Relaxed structures from a DFT study of interstitial H next to interstitial H in HfSiO4 (I41/amd)

They can include metastable forms, forms that only their symmetry keeps from distorting, and reference structures, such as a clean host or a free molecule. Many lattices were held, and may come from another functional. Learned potentials proposed many of the starting structures, and made any amorphous part.

A supercell with the defect (2 H, 30 Hf, 120 O and 30 Si atoms, charge -1, net moment 1 μB), relaxed in HSE06:
182
Lattice="9.8718 3.2906 8.9562 3.2906 -9.8718 -8.9562 -3.2906 9.8718 -8.9562" pbc="T T T"
Si 0.02 1.629 -15.687
O 1.22 -1.589 -15.262
O 1.209 1.604 -14.567
Hf 3.338 1.632 -14.198
O 3.276 -0.438 -13.714
O 0.009 3.729 -13.1
Si 3.282 -1.658 -12.66
Hf 0.017 1.649 -12.695
O 2.076 -4.913 -12.291
O 4.519 1.648 -12.256
O 2.076 1.651 -12.259
O 2.068 -1.664 -11.584
O 4.504 -1.655 -11.59
Si 3.285 -4.916 -11.207
Si 3.293 1.646 -11.192
Hf 0.008 4.951 -11.195
O 0.001 0.434 -10.778
O 6.585 0.435 -10.781
O -0.001 2.871 -10.78
O 6.589 2.866 -10.771
O 3.233 -6.126 -10.13
O 3.294 -3.712 -10.116
O 3.291 0.432 -10.108
O 3.296 2.859 -10.107
Hf 3.319 -8.186 -9.739
Hf 3.284 -1.643 -9.692
Si 6.58 1.645 -9.7
Si -0.001 1.653 -9.707
Hf 3.296 4.938 -9.704
O 1.2 -1.645 -9.287
O 5.366 -1.638 -9.281
O -1.212 4.949 -9.285
O 1.218 4.945 -9.292
O 5.368 4.936 -9.286
O 5.366 -4.944 -8.647
O 5.367 1.643 -8.619
O 7.792 1.629 -8.62
O 1.213 1.651 -8.625
O -1.227 8.068 -8.605
Hf 3.296 -4.943 -8.218
Si 6.582 -1.661 -8.203
Hf 3.289 1.647 -8.209
Si 6.594 4.939 -8.216
Si 0.006 4.95 -8.207
O 3.298 -7.015 -7.802
O 3.29 -2.861 -7.799
O 3.287 -0.431 -7.795
O 3.291 3.724 -7.797
O 9.711 3.707 -7.813
O 3.301 6.15 -7.805
O 6.583 -2.881 -7.131
O 6.584 -0.443 -7.124
O 0.003 3.723 -7.141
O 6.594 3.721 -7.136
O 0.031 6.145 -7.107
O 6.591 6.151 -7.132
Hf 6.578 -5.008 -6.735
Si 3.292 -1.648 -6.717
Hf -0.004 1.647 -6.73
Hf 6.582 1.639 -6.713
Si 3.3 4.94 -6.719
Hf 0.041 8.256 -6.68
O 2.082 -4.931 -6.308
O 4.506 -4.937 -6.315
O 2.074 1.647 -6.311
O 4.503 1.648 -6.313
O 8.659 1.621 -6.297
O 2.104 8.171 -6.291
O 4.522 8.23 -6.3
O 4.507 -1.65 -5.641
O 2.076 -1.647 -5.642
O 8.659 -1.648 -5.634
O 2.088 4.941 -5.636
O 4.519 4.945 -5.646
O 8.673 4.955 -5.637
Si 3.297 -4.932 -5.227
Hf 6.579 -1.661 -5.228
Si 3.289 1.645 -5.227
Si 9.878 1.655 -5.222
Hf 0.008 4.942 -5.236
Hf 6.604 4.939 -5.229
Si 3.314 8.226 -5.215
O 6.589 -6.151 -4.818
O 6.581 -3.724 -4.812
O -0.02 0.432 -4.837
O 6.571 0.429 -4.813
O -0.019 2.863 -4.834
O 6.584 2.857 -4.815
O 0.004 7.013 -4.802
O 6.597 7.017 -4.814
O 9.871 -3.709 -4.152
O 3.293 0.427 -4.162
O 3.293 2.87 -4.163
O 3.297 -3.718 -4.146
O 9.888 0.433 -4.15
O 9.855 2.857 -4.13
O 3.315 7.021 -4.128
O 3.294 9.449 -4.147
Si -0.015 1.645 -3.759
Si 6.587 -4.938 -3.737
Hf 3.293 -1.632 -3.725
Hf 9.871 -1.637 -3.736
Si 6.577 1.643 -3.729
Hf 3.311 4.945 -3.737
Si 6.588 8.229 -3.731
O 1.215 -1.659 -3.33
O 5.371 -1.642 -3.32
O 7.796 -1.638 -3.318
O 1.219 4.937 -3.318
O 7.809 4.933 -3.318
O 5.392 4.961 -3.342
O 5.375 -4.94 -2.651
O 7.8 -4.937 -2.652
O 1.206 1.634 -2.708
O 7.788 1.635 -2.651
O 5.364 1.652 -2.648
O 5.374 8.229 -2.65
O 7.8 8.232 -2.648
Hf 9.877 -4.926 -2.234
Si 6.581 -1.642 -2.237
Hf 3.276 1.691 -2.222
Hf 9.851 1.65 -2.229
Si 6.59 4.937 -2.244
Hf 3.291 8.233 -2.231
O 3.25 -0.439 -1.851
O 3.388 3.787 -1.898
O 3.309 -2.849 -1.828
O 9.869 -2.849 -1.834
O 9.868 -0.428 -1.828
O 3.292 6.178 -1.813
O 6.584 -2.858 -1.16
O 6.572 3.723 -1.162
O 6.584 6.151 -1.16
O 6.562 10.306 -1.164
O 6.575 -0.433 -1.149
Si 3.302 4.94 -0.758
Si 3.276 -1.631 -0.734
Si 9.87 -1.641 -0.747
Hf 6.507 1.641 -0.73
Hf 6.583 8.229 -0.747
O 2.08 2.039 -0.52
O 11.08 -4.905 -0.358
O 4.443 1.596 -0.332
O 8.634 1.641 -0.333
O 4.506 8.226 -0.332
O 4.503 -1.64 0.338
O 8.656 -1.646 0.334
O 11.083 -1.636 0.335
H 2.416 0.148 0.319
O 4.504 4.924 0.337
O 8.656 4.938 0.33
Si 3.136 1.493 0.746
Si 9.852 1.644 0.742
Hf 6.577 4.931 0.744
Hf 6.57 11.506 0.749
Hf 6.575 -1.641 0.751
O 6.576 0.429 1.184
H 1.788 0.784 1.18
O 6.571 2.857 1.155
O 6.578 7.009 1.156
O 6.567 9.435 1.16
O 9.872 0.431 1.825
O 3.243 2.799 1.824
O 9.868 2.861 1.817
O 3.684 0.435 2.01
Hf 9.88 -1.643 2.237
Si 6.578 8.221 2.238
Si 6.586 1.656 2.251
O 7.789 4.937 2.643
O 5.366 4.924 2.653
O 7.822 1.643 3.311
O 7.798 8.23 3.31
O 5.433 1.742 3.39
Hf 9.878 1.645 3.727
Si 6.581 4.941 3.732
O 9.875 -0.43 4.145
O 6.609 3.744 4.831
Hf 6.594 1.663 5.231
O 8.667 1.668 5.643
O 8.659 4.945 6.296
Si 9.885 1.654 6.718
O 9.931 2.867 7.801
